Relaxed structures from a DFT study of these cases:
- Sn on Zn's site near the interface of amorphous Al2O3 on amorphous InGaZn4O7
- Sn on Zn's site with added H near the interface of amorphous Al2O3 on amorphous InGaZn4O7

They can include metastable forms and reference structures, such as a clean host or a free molecule. Learned potentials proposed many of the starting structures, and made any amorphous part.

A periodic cell (Al52Ga11HIn11O155SnZn43, charge +2, net moment 1 μB), relaxed in HSE06:
274
Lattice="11 0 0 0 11 0 0 0 25.5228" pbc="T T T"
Al 3.633 1.362 0.024
Zn 3.592 4.408 0.035
Zn 0.56 1.346 0.149
O 5.539 3.911 0.157
O 8.56 7.763 0.17
Al 10.695 4.598 0.334
Zn 2.25 6.979 0.35
Zn 10.519 7.916 0.39
Zn 5.1 8.649 0.371
Ga 6.653 0.506 0.495
O 7.005 9.736 0.575
In 7.57 5.832 0.655
O 3.213 8.848 0.765
Zn 8.623 2.313 1.385
O 3 5.618 1.416
O 6.023 7.208 1.423
O 3.97 1.874 1.683
O 10.433 1.56 1.796
O 7.771 3.995 2.038
O 6.884 1.367 2.1
O 10.865 4.479 2.12
O 0.88 7.601 2.079
In 7.745 8.454 2.106
In 5.731 3.196 2.236
Zn 4.465 6.527 2.357
Zn 1.37 5.697 2.551
O 8.69 6.603 2.571
Zn 2.367 8.895 2.582
Zn 10.663 10.896 2.737
Ga 3.057 0.959 3.009
O 9.526 9.346 2.959
O 1.662 10.686 3.006
Zn 0.336 2.781 3.133
O 4.865 4.868 3.274
Zn 10.467 7.657 3.472
In 8.943 4.807 3.609
O 3.788 7.907 3.606
O 6.958 9.577 3.64
Zn 6.304 0.64 3.837
O 2.171 2.42 3.794
O 4.387 10.995 3.82
O 5.527 2.538 4.331
O 1.949 5.433 4.433
Zn 5.28 8.939 4.4
In 3.454 3.837 4.586
Ga 8.636 9.984 4.611
O 10.195 3.373 4.67
O 10.26 0.147 4.759
Zn 5.76 5.691 4.783
O 0.917 8.379 4.828
O 9.952 6.309 5.033
Zn 2.589 7.281 5.029
Zn 1.045 10.336 5.001
O 7.575 4.985 5.247
O 7.66 0.414 5.353
O 6.338 7.337 5.521
Zn 4.203 0.416 5.698
In 0.375 4.798 5.712
Zn 9.387 1.546 5.886
Ga 8.113 6.815 5.87
O 8.885 8.627 5.861
O 4.636 4.626 6.059
O 2.342 0.148 6.193
In 6.416 3.209 6.154
O 5.065 9.697 6.19
In 10.757 7.908 6.526
O 1.76 3.535 6.667
O 3.188 7.67 6.825
Zn 6.585 10.796 6.875
O 5.317 1.442 6.957
Zn 1.455 1.617 6.975
O 8.17 2.47 7.124
Zn 5.204 8.02 7.115
O 0.522 6.105 7.417
Zn 2.701 9.541 7.414
O 10.647 1.419 7.574
O 8.652 6.784 7.708
O 0.732 9.263 7.668
Zn 4.669 5.111 7.936
O 6.226 4.017 8.206
Zn 2.258 6.762 8.23
Zn 4.193 1.131 8.498
Zn 9.68 2.818 8.542
Ga 1.949 3.789 8.502
O 5.576 6.766 8.513
O 6.78 9.816 8.518
Zn 10.942 10.757 8.558
Zn 6.999 2.321 8.744
Zn 7.293 5.567 8.827
O 2.527 2.068 8.865
Zn 10.234 5.675 8.932
In 8.212 8.447 8.927
O 3.785 10.259 8.891
O 3.104 5.066 9.089
O 8.794 4.424 9.4
O 0.404 3.931 9.462
O 9.394 10.004 9.656
O 5.646 1.396 9.84
O 2.46 7.566 9.93
O 8.551 1.987 10.083
Zn 5.66 10.248 10.084
O 1.055 10.894 10.165
O 10.5 7.027 10.29
O 7.51 7.106 10.36
Zn 5.491 7.296 10.368
In 2.77 9.532 10.596
Ga 8.514 0.283 10.739
In 2.024 1.622 10.871
Ga 8.447 3.629 11.143
Zn 3.478 5.119 11.13
Ga 1.125 7.154 11.091
O 4.751 8.877 11.234
Zn 10.719 9.742 11.217
Ga 5.379 2.501 11.256
O 6.626 3.861 11.416
Zn 0.383 4.368 11.387
O 3.665 3.157 11.47
Zn 8.962 6.967 11.634
O 7.052 10.6 11.559
O 3.153 0.178 11.816
O 9.603 4.921 11.913
O 4.936 6.139 11.944
O 1.17 8.731 12.011
O 9.781 0.21 12.076
O 1.725 5.691 12.12
O 0.729 2.618 12.213
H 6.274 0.58 12.356
O 5.542 1.221 12.732
O 9.393 8.599 12.655
Zn 6.503 5.343 12.752
Ga 10.216 1.716 12.917
O 8.572 2.551 12.869
Zn 4.768 7.885 12.972
Zn 7.823 9.635 13.098
Al 4.019 0.37 13.268
O 7.964 6.325 13.596
Zn 0.031 8.607 13.671
Zn 9.733 5.547 13.772
O 3.036 7.544 13.885
Sn 4.466 3.309 13.973
Al 2.054 6.087 14.024
O 3.278 1.684 14.111
O 6.338 8.399 14.119
Zn 1.567 2.583 14.189
O 2.717 4.384 14.257
O 0.28 6.671 14.294
O 4.212 9.989 14.36
O 0.079 1.356 14.46
O 6.511 4.149 14.523
Ga 8.13 3.15 14.573
O 7.249 10.673 14.669
O 9.832 3.919 14.782
O 1.248 9.693 14.782
Al 7.595 7.414 14.971
Al 2.853 8.929 14.958
Al 5.807 9.824 15.287
Al 0.345 0.03 15.548
O 9.109 7.854 15.82
O 7.941 1.952 15.937
Al 8.13 0.231 16.046
O 4.45 3.127 16.02
O 4.413 5.599 16.022
O 1.917 6.025 15.987
O 9.72 10.458 15.994
Al 6.076 4.959 16.145
Al 0.295 6.766 16.133
O 1.423 3.296 16.215
Al 2.958 4.427 16.194
Al 10.714 3.885 16.291
O 6.825 6.535 16.254
O 5.335 0.195 16.579
O 3.198 8.415 16.593
O 6.42 8.977 16.735
O 10.273 5.54 16.857
O 0.978 0.588 16.993
O 7.537 4.267 17.029
Al 9.759 8.989 16.983
Al 4.839 1.792 17.132
O 0.396 8.278 17.061
O 9.889 2.934 17.42
Al 3.539 6.499 17.403
Al 1.608 2.043 17.559
Al 7.993 2.589 17.659
Al 8.691 5.425 17.726
O 7.738 0.075 17.79
Al 6.448 7.533 17.836
O 3.085 4.712 17.944
Al 1.973 8.689 17.877
O 3.286 1.593 17.958
Al 6.093 10.297 18.018
O 6.143 2.483 18.17
O 5.058 6.558 18.409
O 7.797 6.649 18.621
O 2.444 7.198 18.622
O 9.484 9.445 18.678
O 2.263 10.091 18.848
O 1.112 2.97 18.957
O 5.935 8.859 19.087
O 8.76 1.936 19.205
Al 10.208 3.089 19.23
O 5.123 0.226 19.336
Al 8.942 0.162 19.287
Al 3.355 0.41 19.285
O 9.175 4.6 19.253
Al 2.525 4.202 19.528
Al 5.735 3.135 19.75
O 3.948 3.117 20.128
O 6.45 4.728 20.08
O 1.143 5.311 20.079
Al 5.192 5.965 20.077
O 0.752 8.446 20.112
Al 10.018 8.531 20.082
Al 8.153 5.673 20.248
O 10.687 0.283 20.256
Al 2.036 6.973 20.338
Al 1.198 10.179 20.427
O 9.346 7.028 20.506
O 3.575 5.596 20.627
Al 5.032 8.67 20.593
O 7.757 10.79 20.58
O 2.451 0.463 20.805
Al 6.128 0.379 20.916
O 10.577 3.032 21.014
O 3.307 8.348 20.978
O 5.925 2.108 21.165
O 5.863 7.185 21.183
Al 0.589 4.4 21.453
Al 10.775 1.416 21.712
O 9.556 9.219 21.665
O 5.276 10.019 21.661
Al 4.271 2.653 21.872
O 2.202 3.786 22.052
O 8.359 5.602 22.079
O 1.836 6.655 22.138
Al 9.044 7.339 22.224
Al 8.412 10.487 22.248
O 0.948 10.118 22.354
O 9.247 1.128 22.532
Al 3.295 5.356 22.516
Al 2.366 0.342 22.597
O 3.976 1.166 22.783
O 4.726 4.11 22.821
Al 2.979 8.085 22.75
O 6.837 0.345 22.971
O 1.09 1.631 22.97
O 10.786 4.861 22.97
O 7.631 7.99 22.995
O 4.22 6.85 23.15
Al 5.983 7.244 23.085
O 10.447 7.529 23.303
O 7.572 3.404 23.394
Al 8.968 4.608 23.359
Al 10.628 9.345 23.38
Al 5.067 10.577 23.393
Al 7.904 1.681 23.534
O 3.256 9.863 23.482
Al 0.826 6.378 23.659
Al 1.667 3.288 23.782
O 8.97 9.965 23.913
Al 6.06 4.245 23.995
O 2.291 5.115 24.089
O 5.754 8.887 24.088
O 6.541 5.91 24.213
O 1.94 7.889 24.215
Al 7.703 8.906 24.561
O 3.039 2.757 24.758
Al 2.131 9.589 25.005
O 5.058 0.419 25.079
O 0.406 3.186 25.093
O 9.082 4.753 25.134
O 0.31 9.57 25.086
O 8.009 1.486 25.254
O 0.353 6.163 25.423
O 2.192 0.336 25.503

A periodic cell (Al52Ga11HIn11O155SnZn43, charge +2, net moment 1 μB), relaxed in HSE06:
274
Lattice="11 0 0 0 11 0 0 0 25.5228" pbc="T T T"
Al 3.631 1.369 0.024
Zn 3.586 4.41 0.038
Zn 0.564 1.36 0.168
O 5.538 3.92 0.155
O 8.561 7.77 0.163
Al 10.694 4.605 0.337
Zn 2.242 6.993 0.367
Zn 10.517 7.924 0.408
Zn 5.099 8.655 0.371
Ga 6.649 0.509 0.494
O 6.998 9.739 0.574
In 7.574 5.835 0.655
O 3.211 8.86 0.768
Zn 8.629 2.311 1.39
O 3.004 5.624 1.419
O 6.026 7.212 1.412
O 3.974 1.885 1.68
O 10.44 1.569 1.81
O 7.785 3.993 2.046
O 6.884 1.371 2.097
O 10.873 4.49 2.122
O 0.887 7.61 2.083
In 7.752 8.457 2.105
In 5.742 3.206 2.241
Zn 4.476 6.531 2.358
Zn 1.377 5.705 2.564
O 8.688 6.604 2.554
Zn 2.381 8.903 2.6
Zn 10.692 10.905 2.755
Ga 3.073 0.973 3.018
O 9.543 9.357 2.951
O 1.683 10.698 3.018
Zn 0.349 2.796 3.144
O 4.899 4.883 3.283
Zn 10.495 7.682 3.5
In 8.962 4.824 3.614
O 3.808 7.914 3.608
O 6.971 9.578 3.642
O 4.407 0.012 3.821
Zn 6.324 0.637 3.833
O 2.19 2.44 3.798
O 5.533 2.539 4.346
O 1.975 5.451 4.439
Zn 5.288 8.952 4.418
In 3.477 3.858 4.586
Ga 8.658 9.993 4.602
O 10.225 3.396 4.683
O 10.29 0.155 4.769
Zn 5.782 5.728 4.804
O 0.959 8.397 4.837
O 9.98 6.323 5.022
Zn 1.084 10.355 5.039
Zn 2.631 7.294 5.058
O 7.677 0.413 5.349
O 7.598 5.008 5.255
O 6.377 7.369 5.547
Zn 4.255 0.483 5.696
In 0.403 4.827 5.726
O 8.938 8.638 5.834
Zn 9.419 1.538 5.899
Ga 8.154 6.844 5.884
In 6.451 3.23 6.148
O 4.656 4.645 6.056
O 2.397 0.2 6.196
O 5.042 9.728 6.192
In 10.796 7.951 6.548
O 1.79 3.565 6.695
O 3.263 7.676 6.841
Zn 6.611 10.782 6.871
O 5.373 1.452 7.006
Zn 1.486 1.652 6.967
O 8.198 2.466 7.111
Zn 5.315 8.085 7.18
O 0.563 6.15 7.417
Zn 2.81 9.564 7.397
O 10.697 1.429 7.598
O 0.821 9.319 7.636
O 8.706 6.829 7.719
Zn 4.687 5.121 7.933
O 6.248 4.023 8.184
Zn 2.302 6.8 8.239
O 6.755 9.664 8.435
Zn 4.214 1.161 8.533
Zn 9.699 2.834 8.515
Ga 1.968 3.81 8.534
O 5.612 6.747 8.528
Zn 0.048 10.775 8.597
Zn 6.992 2.325 8.73
Zn 7.319 5.591 8.792
O 2.563 2.104 8.935
Zn 10.261 5.708 8.932
O 3.84 10.282 8.921
In 8.291 8.463 9.023
O 3.135 5.087 9.113
O 8.811 4.443 9.339
O 0.414 3.995 9.459
O 9.484 10.047 9.635
O 5.673 1.396 9.891
O 2.465 7.617 9.935
O 8.556 2.004 10.046
Zn 5.694 10.23 10.054
O 1.152 10.89 10.244
O 10.495 7.068 10.299
O 7.554 7.089 10.396
Zn 5.554 7.287 10.375
Ga 8.549 0.305 10.722
In 2.842 9.574 10.653
In 2.087 1.628 10.945
Ga 8.45 3.645 11.065
Zn 3.503 5.169 11.116
Ga 1.124 7.209 11.08
O 4.767 8.846 11.236
Ga 5.447 2.451 11.328
Zn 10.754 9.813 11.293
O 6.643 3.857 11.387
Zn 0.39 4.374 11.401
O 7.127 10.443 11.38
O 3.732 3.19 11.577
Zn 8.996 6.947 11.699
O 3.432 0.295 11.83
O 9.583 4.897 11.869
O 4.972 6.145 11.954
O 9.783 0.29 12.074
O 1.723 5.733 12.109
O 1.224 8.758 12.061
O 0.71 2.604 12.165
O 9.394 8.632 12.651
Zn 6.525 5.296 12.753
O 8.516 2.558 12.883
Zn 4.784 7.891 12.94
Ga 10.186 1.786 12.999
Zn 7.766 9.632 13.002
O 5.6 1.644 13.159
Al 4.078 0.512 13.409
O 7.999 6.257 13.626
Zn 0.008 8.615 13.682
Sn 4.285 3.416 13.828
Zn 9.612 5.23 13.809
Al 1.914 6.106 13.992
O 3.125 7.446 14.013
Ga 7.208 2.319 14.129
O 6.36 8.397 14.108
O 3.17 1.771 14.2
Zn 1.39 2.683 14.213
O 2.586 4.45 14.32
O 0.216 6.721 14.265
O 0.115 1.196 14.416
O 6.399 4.041 14.416
O 4.205 10.014 14.381
O 10.613 3.819 14.483
O 7.22 10.744 14.592
O 1.26 9.627 14.843
Al 7.569 7.345 14.976
Al 2.864 8.911 14.992
H 4.185 6.379 15.223
Al 5.818 9.829 15.254
Al 0.336 10.966 15.577
O 7.849 1.912 15.82
O 4.296 5.733 15.942
O 9.043 7.78 15.892
Al 8.125 0.196 16.025
O 9.684 10.388 15.968
O 4.566 3.314 16.075
Al 6.035 4.761 16.075
O 1.806 6.038 16.051
Al 0.16 6.762 16.083
Al 10.749 3.824 16.197
Al 2.803 4.45 16.212
O 6.663 6.443 16.167
O 1.464 3.229 16.319
O 5.337 0.221 16.55
O 3.171 8.384 16.64
O 10.155 5.457 16.698
O 6.428 8.973 16.693
O 7.479 4.224 17.016
Al 9.694 8.957 17.011
O 0.889 0.536 17.057
Al 4.828 1.836 17.106
O 0.323 8.242 17.084
O 9.852 2.913 17.326
Al 3.432 6.542 17.482
Al 1.583 1.977 17.598
Al 7.976 2.559 17.565
Al 8.647 5.375 17.665
O 7.729 0.076 17.763
Al 6.399 7.494 17.778
O 3.282 1.565 17.931
O 3.091 4.761 17.934
Al 1.889 8.695 17.89
Al 6.079 10.3 17.999
O 6.141 2.444 18.166
O 5.006 6.541 18.383
O 7.766 6.628 18.538
O 2.369 7.227 18.671
O 9.453 9.465 18.687
O 2.242 10.089 18.851
O 1.099 2.963 18.965
O 5.893 8.838 19.037
O 8.754 1.944 19.145
Al 10.19 3.093 19.182
O 9.183 4.615 19.202
O 5.119 0.205 19.334
Al 8.935 0.179 19.278
Al 3.357 0.393 19.28
Al 2.52 4.218 19.528
Al 5.743 3.133 19.731
O 3.947 3.127 20.098
O 6.447 4.734 20.052
O 1.129 5.315 20.083
Al 5.18 5.965 20.065
O 0.719 8.463 20.131
Al 9.99 8.558 20.087
Al 8.147 5.675 20.205
O 10.672 0.294 20.255
Al 1.998 6.989 20.372
Al 1.182 10.192 20.437
O 9.28 7.064 20.47
O 3.563 5.598 20.619
Al 5.018 8.674 20.574
O 7.751 10.806 20.571
O 2.446 0.469 20.797
Al 6.121 0.383 20.917
O 10.541 3.039 20.986
O 3.294 8.356 20.982
O 5.915 2.113 21.151
O 5.853 7.189 21.161
Al 0.576 4.381 21.444
Al 10.757 1.433 21.703
O 9.542 9.231 21.67
O 5.277 10.012 21.654
Al 4.258 2.663 21.854
O 2.203 3.784 22.037
O 8.377 5.59 22.046
O 1.832 6.66 22.148
Al 9.03 7.333 22.208
Al 8.403 10.5 22.246
O 0.939 10.13 22.355
O 9.236 1.138 22.53
Al 3.29 5.358 22.514
Al 2.357 0.354 22.593
O 3.971 1.172 22.766
O 4.722 4.115 22.808
Al 2.982 8.092 22.758
O 6.827 0.355 22.959
O 1.079 1.648 22.953
O 10.79 4.847 22.969
O 7.625 7.985 22.989
O 4.219 6.85 23.141
Al 5.979 7.246 23.076
Al 8.964 4.609 23.35
O 10.443 7.525 23.278
O 7.564 3.409 23.389
Al 10.616 9.345 23.377
Al 5.06 10.579 23.387
Al 7.895 1.688 23.535
O 3.251 9.871 23.48
Al 0.822 6.379 23.662
Al 1.661 3.296 23.779
O 8.957 9.971 23.91
Al 6.053 4.25 23.991
O 2.287 5.114 24.083
O 5.749 8.89 24.082
O 6.546 5.911 24.198
O 1.942 7.891 24.22
Al 7.697 8.905 24.557
O 3.037 2.761 24.75
Al 2.125 9.594 25.006
O 5.055 0.427 25.072
O 0.408 3.192 25.099
O 9.082 4.757 25.127
O 0.304 9.566 25.081
O 8.005 1.49 25.254
O 0.348 6.172 25.422
O 2.186 0.344 25.496

A periodic cell (Al52Ga11HIn11O155SnZn43, charge +1), relaxed in HSE06:
274
Lattice="11 0 0 0 11 0 0 0 25.5228" pbc="T T T"
Al 3.632 1.366 0.025
Zn 3.591 4.416 0.035
Zn 0.557 1.349 0.147
O 5.538 3.915 0.161
O 8.555 7.763 0.165
Al 10.695 4.599 0.334
Zn 2.238 6.991 0.362
Zn 10.513 7.919 0.392
Zn 5.095 8.648 0.374
Ga 6.651 0.509 0.499
O 7.004 9.74 0.575
In 7.566 5.83 0.659
O 3.21 8.857 0.768
Zn 8.617 2.314 1.395
O 2.996 5.623 1.414
O 6.014 7.207 1.423
O 3.964 1.876 1.683
O 10.428 1.561 1.791
O 7.763 3.994 2.042
O 6.879 1.369 2.102
O 10.864 4.48 2.117
O 0.878 7.603 2.07
In 7.74 8.452 2.103
In 5.719 3.198 2.249
Zn 4.46 6.524 2.365
Zn 1.367 5.697 2.554
O 8.679 6.596 2.555
Zn 2.364 8.9 2.59
Zn 10.666 10.894 2.734
O 9.523 9.344 2.939
Ga 3.049 0.96 3.012
O 1.656 10.687 3.001
Zn 0.327 2.781 3.133
O 4.847 4.864 3.283
Zn 10.465 7.659 3.472
In 8.932 4.81 3.614
O 3.783 7.91 3.603
O 6.953 9.579 3.629
O 4.383 0 3.812
Zn 6.294 0.643 3.842
O 2.163 2.427 3.782
O 5.53 2.538 4.334
O 1.942 5.443 4.43
Zn 5.283 8.929 4.407
In 3.428 3.838 4.614
Ga 8.63 9.988 4.595
O 10.249 0.146 4.744
O 10.183 3.371 4.665
Zn 5.743 5.688 4.796
O 0.903 8.367 4.815
O 9.947 6.298 5.013
Zn 2.585 7.291 5.035
Zn 1.02 10.321 5.024
O 7.565 4.991 5.247
O 7.658 0.416 5.345
O 6.32 7.342 5.519
Zn 4.198 0.419 5.696
In 0.365 4.8 5.709
O 8.879 8.616 5.819
Zn 9.379 1.547 5.887
Ga 8.093 6.82 5.867
O 4.631 4.62 6.065
O 2.34 0.148 6.165
In 6.412 3.202 6.167
O 5.068 9.71 6.176
In 10.736 7.897 6.523
O 1.771 3.545 6.632
O 3.19 7.694 6.82
Zn 6.585 10.811 6.877
O 5.31 1.443 6.953
Zn 1.462 1.615 6.968
O 8.156 2.457 7.134
Zn 5.218 8.064 7.15
O 0.514 6.11 7.406
Zn 2.689 9.558 7.421
O 10.64 1.432 7.545
O 0.708 9.31 7.588
O 8.664 6.798 7.691
Zn 4.678 5.123 7.941
O 6.235 4.031 8.197
Zn 2.265 6.755 8.208
Zn 4.209 1.15 8.521
Zn 9.685 2.819 8.54
Ga 1.969 3.778 8.484
O 5.58 6.773 8.51
O 6.747 9.752 8.474
Zn 10.929 10.771 8.539
O 2.49 2.027 8.771
Zn 7.001 2.352 8.787
Zn 7.303 5.571 8.842
Zn 10.246 5.67 8.944
In 8.22 8.443 8.944
O 3.783 10.267 8.891
O 3.095 5.084 9.053
O 0.418 3.932 9.44
O 8.803 4.42 9.396
O 9.393 10.014 9.629
O 5.663 1.389 9.852
O 2.415 7.594 9.892
O 8.574 1.986 10.086
Zn 5.66 10.232 10.061
O 1.044 10.88 10.133
O 10.479 7.041 10.286
O 7.516 7.093 10.348
Zn 5.5 7.276 10.379
In 2.771 9.527 10.604
Ga 8.52 0.282 10.736
In 2.021 1.609 10.827
Zn 3.492 5.07 11.14
Ga 1.114 7.149 11.078
O 3.589 3.1 11.207
Ga 8.452 3.624 11.158
O 4.745 8.865 11.226
Zn 10.72 9.732 11.209
Ga 5.342 2.493 11.3
O 6.63 3.841 11.384
Zn 0.4 4.352 11.382
O 7.077 10.519 11.505
Zn 8.937 6.96 11.66
O 3.074 0.152 11.85
O 9.621 4.912 11.911
O 4.944 6.126 11.93
O 1.167 8.718 12.011
O 9.784 0.201 12.07
O 1.728 5.692 12.102
O 0.726 2.6 12.184
H 6.214 0.479 12.287
O 9.408 8.611 12.647
O 5.51 1.115 12.674
Zn 6.462 5.252 12.819
Ga 10.234 1.705 12.907
O 8.597 2.549 12.879
Zn 4.77 7.865 12.968
Zn 7.827 9.632 13.098
Al 3.974 0.37 13.281
O 7.981 6.362 13.548
Zn 0.035 8.603 13.675
Zn 9.73 5.544 13.774
Sn 4.456 3.351 13.917
O 3.036 7.535 13.89
Al 2.046 6.082 14.03
O 3.251 1.681 14.127
O 6.335 8.397 14.121
Zn 1.564 2.596 14.188
O 2.623 4.386 14.287
O 0.288 6.668 14.318
O 4.207 9.983 14.364
O 0.081 1.357 14.462
Ga 8.19 3.158 14.59
O 6.694 4.228 14.592
O 7.259 10.666 14.675
O 9.895 3.927 14.79
O 1.247 9.688 14.793
Al 7.603 7.407 14.957
Al 2.856 8.926 14.957
Al 5.803 9.825 15.281
Al 0.356 0.038 15.553
O 9.106 7.878 15.812
O 7.976 1.956 15.956
O 4.457 3.143 16.012
O 4.438 5.604 16.025
O 1.946 6.056 16.037
O 9.73 10.471 16.007
Al 8.136 0.233 16.05
Al 6.113 4.957 16.144
Al 2.982 4.415 16.192
Al 0.318 6.771 16.153
O 1.432 3.3 16.261
Al 10.74 3.904 16.314
O 6.863 6.54 16.272
O 5.339 0.203 16.577
O 3.205 8.434 16.597
O 6.387 8.976 16.739
O 10.278 5.559 16.878
O 0.977 0.59 17.008
Al 9.763 8.997 16.982
Al 4.835 1.807 17.106
O 7.527 4.272 17.118
O 0.398 8.286 17.077
O 9.897 2.963 17.44
Al 3.531 6.496 17.391
Al 1.614 2.044 17.572
Al 7.994 2.595 17.669
O 7.739 0.06 17.795
Al 8.699 5.429 17.753
Al 6.453 7.533 17.836
Al 1.983 8.697 17.873
O 3.293 1.593 17.963
O 3.103 4.71 17.953
Al 6.086 10.296 18.011
O 6.14 2.456 18.178
O 5.053 6.574 18.414
O 7.799 6.656 18.647
O 2.45 7.207 18.627
O 9.491 9.445 18.686
O 2.261 10.092 18.858
O 1.122 2.961 18.985
O 5.959 8.863 19.1
O 8.767 1.933 19.208
Al 10.211 3.095 19.241
O 5.118 0.208 19.346
Al 8.94 0.157 19.284
Al 3.356 0.411 19.286
O 9.194 4.614 19.288
Al 2.529 4.201 19.528
Al 5.734 3.132 19.744
O 3.95 3.116 20.139
O 6.446 4.724 20.089
O 1.148 5.316 20.08
Al 5.192 5.967 20.072
O 0.755 8.447 20.134
Al 10.023 8.533 20.091
O 10.691 0.283 20.266
Al 8.15 5.681 20.261
Al 2.041 6.977 20.338
Al 1.202 10.181 20.431
O 9.354 7.031 20.523
O 3.578 5.597 20.635
Al 5.041 8.67 20.593
O 7.762 10.794 20.589
O 2.457 0.462 20.813
Al 6.127 0.372 20.905
O 10.573 3.034 21.029
O 3.316 8.351 20.983
O 5.931 2.102 21.163
O 5.865 7.181 21.188
Al 0.587 4.405 21.452
Al 10.777 1.417 21.716
O 9.559 9.225 21.674
O 5.288 10.014 21.67
Al 4.285 2.649 21.874
O 2.196 3.793 22.055
O 8.35 5.612 22.093
O 1.839 6.66 22.141
Al 9.045 7.345 22.234
Al 8.412 10.491 22.255
O 0.952 10.122 22.365
O 9.251 1.13 22.542
Al 3.294 5.356 22.515
Al 2.37 0.344 22.602
O 3.981 1.167 22.789
O 4.726 4.107 22.826
Al 2.983 8.085 22.753
O 6.841 0.345 22.985
O 1.095 1.633 22.974
O 10.782 4.871 22.969
O 7.628 7.999 22.996
Al 5.983 7.244 23.085
O 4.221 6.848 23.155
O 10.448 7.535 23.312
O 7.572 3.406 23.396
Al 8.968 4.612 23.361
Al 10.628 9.35 23.384
Al 5.072 10.578 23.396
Al 7.905 1.683 23.54
O 3.261 9.864 23.484
Al 0.828 6.381 23.66
Al 1.669 3.292 23.781
O 8.971 9.967 23.92
Al 6.059 4.247 23.999
O 2.29 5.118 24.091
O 5.752 8.886 24.093
O 6.541 5.912 24.216
O 1.942 7.892 24.218
Al 7.699 8.911 24.563
O 3.039 2.762 24.76
Al 2.13 9.592 25.004
O 5.056 0.421 25.083
O 0.405 3.189 25.088
O 9.08 4.752 25.136
O 0.31 9.572 25.091
O 8.009 1.49 25.26
O 0.349 6.165 25.422
O 2.19 0.341 25.493
